Relaxed crystal structures

Ti7GeV16O56 (R-3), relaxed in r2SCAN:
{"group": "R-3", "cell": {"a": 12.032, "c": 29.381}, "sites": [["Ti", "3a", 0, 0, 0], ["Ti", "9d", 0.5, 0, 0.5], ["Ti", "9e", 0.5, 0, 0], ["Ge", "3b", 0, 0, 0.5], ["V", "6c", 0, 0, 0.1828], ["V", "6c", 0, 0, 0.3024], ["V", "18f", 0.0043, 0.2501, 0.5602], ["V", "18f", 0.0139, 0.2578, 0.0663], ["O", "6c", 0, 0, 0.2425], ["O", "18f", 0.0032, 0.7013, 0.8095], ["O", "18f", 0.0064, 0.5039, 0.7608], ["O", "18f", 0.0076, 0.564, 0.5616], ["O", "18f", 0.013, 0.3155, 0.3616], ["O", "18f", 0.0135, 0.8764, 0.9613], ["O", "18f", 0.028, 0.586, 0.0582], ["O", "18f", 0.0316, 0.8923, 0.463], ["O", "18f", 0.047, 0.1498, 0.8357], ["O", "18f", 0.0718, 0.92, 0.3216]]}

Ti8NbV15O56 (R3), relaxed in r2SCAN:
{"group": "R3", "cell": {"a": 12.103, "c": 29.608}, "sites": [["Ti", "3a", 0, 0, 0], ["Ti", "3a", 0, 0, 0.4986], ["Ti", "9b", 0.0005, 0.5003, 0.5003], ["Ti", "9b", 0.1683, 0.8301, 0.3342], ["Nb", "3a", 0, 0, 0.3149], ["V", "3a", 0, 0, 0.1919], ["V", "3a", 0, 0, 0.6866], ["V", "3a", 0, 0, 0.8054], ["V", "9b", 0.0027, 0.75, 0.0617], ["V", "9b", 0.0142, 0.7587, 0.5654], ["V", "9b", 0.0828, 0.4124, 0.6052], ["V", "9b", 0.0894, 0.4082, 0.1007], ["O", "3a", 0, 0, 0.2513], ["O", "3a", 0, 0, 0.7462], ["O", "9b", 0.007, 0.3039, 0.3085], ["O", "9b", 0.0075, 0.4996, 0.2571], ["O", "9b", 0.0095, 0.6484, 0.5294], ["O", "9b", 0.0098, 0.4412, 0.0611], ["O", "9b", 0.0142, 0.1373, 0.4605], ["O", "9b", 0.0207, 0.4399, 0.5585], ["O", "9b", 0.0278, 0.3455, 0.8052], ["O", "9b", 0.0294, 0.1435, 0.9623], ["O", "9b", 0.0384, 0.6693, 0.3586], ["O", "9b", 0.0466, 0.8873, 0.3354], ["O", "9b", 0.0747, 0.1511, 0.8246], ["O", "9b", 0.106, 0.7503, 0.7756], ["O", "9b", 0.1165, 0.7626, 0.273], ["O", "9b", 0.1369, 0.1236, 0.5368], ["O", "9b", 0.1438, 0.1121, 0.0382], ["O", "9b", 0.147, 0.0413, 0.6678], ["O", "9b", 0.1512, 0.0755, 0.1735], ["O", "9b", 0.1668, 0.8275, 0.0747]]}

Ti8V15O52(PO4) (R3), relaxed in r2SCAN:
{"group": "R3", "cell": {"a": 11.951, "c": 29.503}, "sites": [["Ti", "3a", 0, 0, 0], ["Ti", "3a", 0, 0, 0.4993], ["Ti", "9b", 0.0007, 0.5013, 0.9986], ["Ti", "9b", 0.0084, 0.5051, 0.4979], ["V", "3a", 0, 0, 0.1832], ["V", "3a", 0, 0, 0.3024], ["V", "3a", 0, 0, 0.6986], ["V", "9b", 0.004, 0.2458, 0.9382], ["V", "9b", 0.0228, 0.7598, 0.5649], ["V", "9b", 0.0896, 0.6696, 0.7267], ["V", "9b", 0.092, 0.4052, 0.0998], ["P", "3a", 0, 0, 0.8125], ["O", "3a", 0, 0, 0.2428], ["O", "3a", 0, 0, 0.7596], ["O", "9b", 0.0083, 0.3164, 0.309], ["O", "9b", 0.0138, 0.3159, 0.8026], ["O", "9b", 0.0163, 0.4385, 0.5576], ["O", "9b", 0.0205, 0.6731, 0.354], ["O", "9b", 0.0259, 0.6848, 0.8611], ["O", "9b", 0.0275, 0.5068, 0.7424], ["O", "9b", 0.0283, 0.8848, 0.5372], ["O", "9b", 0.0432, 0.4693, 0.0588], ["O", "9b", 0.047, 0.8965, 0.321], ["O", "9b", 0.0546, 0.9162, 0.829], ["O", "9b", 0.0566, 0.152, 0.9621], ["O", "9b", 0.0967, 0.7579, 0.7723], ["O", "9b", 0.1344, 0.76, 0.2718], ["O", "9b", 0.1426, 0.0253, 0.4616], ["O", "9b", 0.1504, 0.0517, 0.6793], ["O", "9b", 0.1517, 0.0949, 0.0382], ["O", "9b", 0.1541, 0.0643, 0.1651], ["O", "9b", 0.1735, 0.8122, 0.5909]]}

ZrTi7V16O56 (R-3), relaxed in r2SCAN:
{"group": "R-3", "cell": {"a": 12.062, "c": 29.599}, "sites": [["Zr", "3a", 0, 0, 0], ["Ti", "3b", 0, 0, 0.5], ["Ti", "9d", 0.5, 0, 0.5], ["Ti", "9e", 0.5, 0, 0], ["V", "6c", 0, 0, 0.1804], ["V", "6c", 0, 0, 0.2996], ["V", "18f", 0.0047, 0.2527, 0.561], ["V", "18f", 0.0144, 0.2646, 0.0688], ["O", "6c", 0, 0, 0.2398], ["O", "18f", 0.0028, 0.4351, 0.44], ["O", "18f", 0.0051, 0.7061, 0.8073], ["O", "18f", 0.0063, 0.5017, 0.764], ["O", "18f", 0.015, 0.3079, 0.3643], ["O", "18f", 0.0185, 0.8707, 0.9587], ["O", "18f", 0.0321, 0.596, 0.0558], ["O", "18f", 0.0372, 0.8908, 0.4622], ["O", "18f", 0.0499, 0.1499, 0.8385], ["O", "18f", 0.0701, 0.918, 0.3185]]}

Ti8V15O52(AsO4) (R3), relaxed in r2SCAN:
{"group": "R3", "cell": {"a": 12.011, "c": 29.477}, "sites": [["Ti", "3a", 0, 0, 0], ["Ti", "3a", 0, 0, 0.5001], ["Ti", "9b", 0, 0.5005, 0.0004], ["Ti", "9b", 0.0027, 0.5021, 0.5002], ["V", "3a", 0, 0, 0.1835], ["V", "3a", 0, 0, 0.3029], ["V", "3a", 0, 0, 0.6996], ["V", "9b", 0.0032, 0.7512, 0.5612], ["V", "9b", 0.0165, 0.7578, 0.0672], ["V", "9b", 0.0823, 0.4137, 0.1065], ["V", "9b", 0.0893, 0.4075, 0.6002], ["As", "3a", 0, 0, 0.818], ["O", "3a", 0, 0, 0.2433], ["O", "3a", 0, 0, 0.76], ["O", "9b", 0.0026, 0.2963, 0.81], ["O", "9b", 0.0081, 0.5017, 0.7628], ["O", "9b", 0.0088, 0.4448, 0.5619], ["O", "9b", 0.0099, 0.1362, 0.9618], ["O", "9b", 0.0124, 0.7022, 0.3638], ["O", "9b", 0.0232, 0.435, 0.0578], ["O", "9b", 0.0353, 0.355, 0.3041], ["O", "9b", 0.0362, 0.6699, 0.8577], ["O", "9b", 0.0383, 0.1466, 0.4622], ["O", "9b", 0.0397, 0.8924, 0.8358], ["O", "9b", 0.0672, 0.1516, 0.3224], ["O", "9b", 0.1023, 0.7441, 0.2768], ["O", "9b", 0.112, 0.7686, 0.772], ["O", "9b", 0.1359, 0.1263, 0.0386], ["O", "9b", 0.1462, 0.1074, 0.5386], ["O", "9b", 0.1507, 0.0474, 0.1654], ["O", "9b", 0.1507, 0.0841, 0.6797], ["O", "9b", 0.1692, 0.3386, 0.5716]]}

Ti7V16SiO56 (R-3), relaxed in r2SCAN:
{"group": "R-3", "cell": {"a": 11.965, "c": 29.287}, "sites": [["Ti", "3a", 0, 0, 0], ["Ti", "9d", 0.5, 0, 0.5], ["Ti", "9e", 0.5, 0, 0], ["V", "6c", 0, 0, 0.1806], ["V", "6c", 0, 0, 0.3004], ["V", "18f", 0.003, 0.2496, 0.0638], ["V", "18f", 0.0131, 0.2517, 0.5613], ["Si", "3b", 0, 0, 0.5], ["O", "6c", 0, 0, 0.2402], ["O", "18f", 0.0003, 0.5648, 0.5609], ["O", "18f", 0.0014, 0.3499, 0.024], ["O", "18f", 0.0027, 0.122, 0.5347], ["O", "18f", 0.0039, 0.6984, 0.8074], ["O", "18f", 0.0184, 0.5117, 0.7533], ["O", "18f", 0.0406, 0.8938, 0.961], ["O", "18f", 0.0444, 0.5807, 0.0598], ["O", "18f", 0.0504, 0.1504, 0.8385], ["O", "18f", 0.0612, 0.1522, 0.3191]]}

HfTi7V16O56 (R-3), relaxed in r2SCAN:
{"group": "R-3", "cell": {"a": 12.066, "c": 29.59}, "sites": [["Hf", "3a", 0, 0, 0], ["Ti", "3b", 0, 0, 0.5], ["Ti", "9d", 0.5, 0, 0.5], ["Ti", "9e", 0.5, 0, 0], ["V", "6c", 0, 0, 0.181], ["V", "6c", 0, 0, 0.3002], ["V", "18f", 0.0043, 0.2525, 0.561], ["V", "18f", 0.0148, 0.2641, 0.0685], ["O", "6c", 0, 0, 0.2404], ["O", "18f", 0.0006, 0.435, 0.4398], ["O", "18f", 0.0051, 0.7055, 0.8076], ["O", "18f", 0.0055, 0.5014, 0.7636], ["O", "18f", 0.0152, 0.309, 0.3642], ["O", "18f", 0.0165, 0.8706, 0.9591], ["O", "18f", 0.0309, 0.5948, 0.056], ["O", "18f", 0.0375, 0.8911, 0.4622], ["O", "18f", 0.0495, 0.1498, 0.8378], ["O", "18f", 0.0701, 0.9182, 0.3192]]}

Ti8TaV15O56 (R3), relaxed in r2SCAN:
{"group": "R3", "cell": {"a": 12.107, "c": 29.611}, "sites": [["Ti", "3a", 0, 0, 0], ["Ti", "3a", 0, 0, 0.4985], ["Ti", "9b", 0.0007, 0.5004, 0.5003], ["Ti", "9b", 0.1682, 0.8302, 0.3344], ["Ta", "3a", 0, 0, 0.3147], ["V", "3a", 0, 0, 0.1918], ["V", "3a", 0, 0, 0.6867], ["V", "3a", 0, 0, 0.8055], ["V", "9b", 0.0028, 0.7501, 0.0618], ["V", "9b", 0.014, 0.7587, 0.5653], ["V", "9b", 0.0829, 0.4123, 0.6052], ["V", "9b", 0.0892, 0.4082, 0.1008], ["O", "3a", 0, 0, 0.2515], ["O", "3a", 0, 0, 0.7464], ["O", "9b", 0.0072, 0.3045, 0.3085], ["O", "9b", 0.0075, 0.4996, 0.2569], ["O", "9b", 0.0094, 0.4409, 0.0612], ["O", "9b", 0.0087, 0.6479, 0.5295], ["O", "9b", 0.0145, 0.1375, 0.4605], ["O", "9b", 0.0206, 0.4401, 0.5586], ["O", "9b", 0.0275, 0.3451, 0.8053], ["O", "9b", 0.029, 0.1433, 0.9623], ["O", "9b", 0.0383, 0.6693, 0.3588], ["O", "9b", 0.0474, 0.8878, 0.3354], ["O", "9b", 0.0751, 0.1511, 0.8247], ["O", "9b", 0.1063, 0.7504, 0.7757], ["O", "9b", 0.1168, 0.7624, 0.2731], ["O", "9b", 0.137, 0.1235, 0.5367], ["O", "9b", 0.1436, 0.1123, 0.0383], ["O", "9b", 0.1469, 0.0414, 0.668], ["O", "9b", 0.1511, 0.0747, 0.1735], ["O", "9b", 0.1669, 0.8276, 0.0748]]}
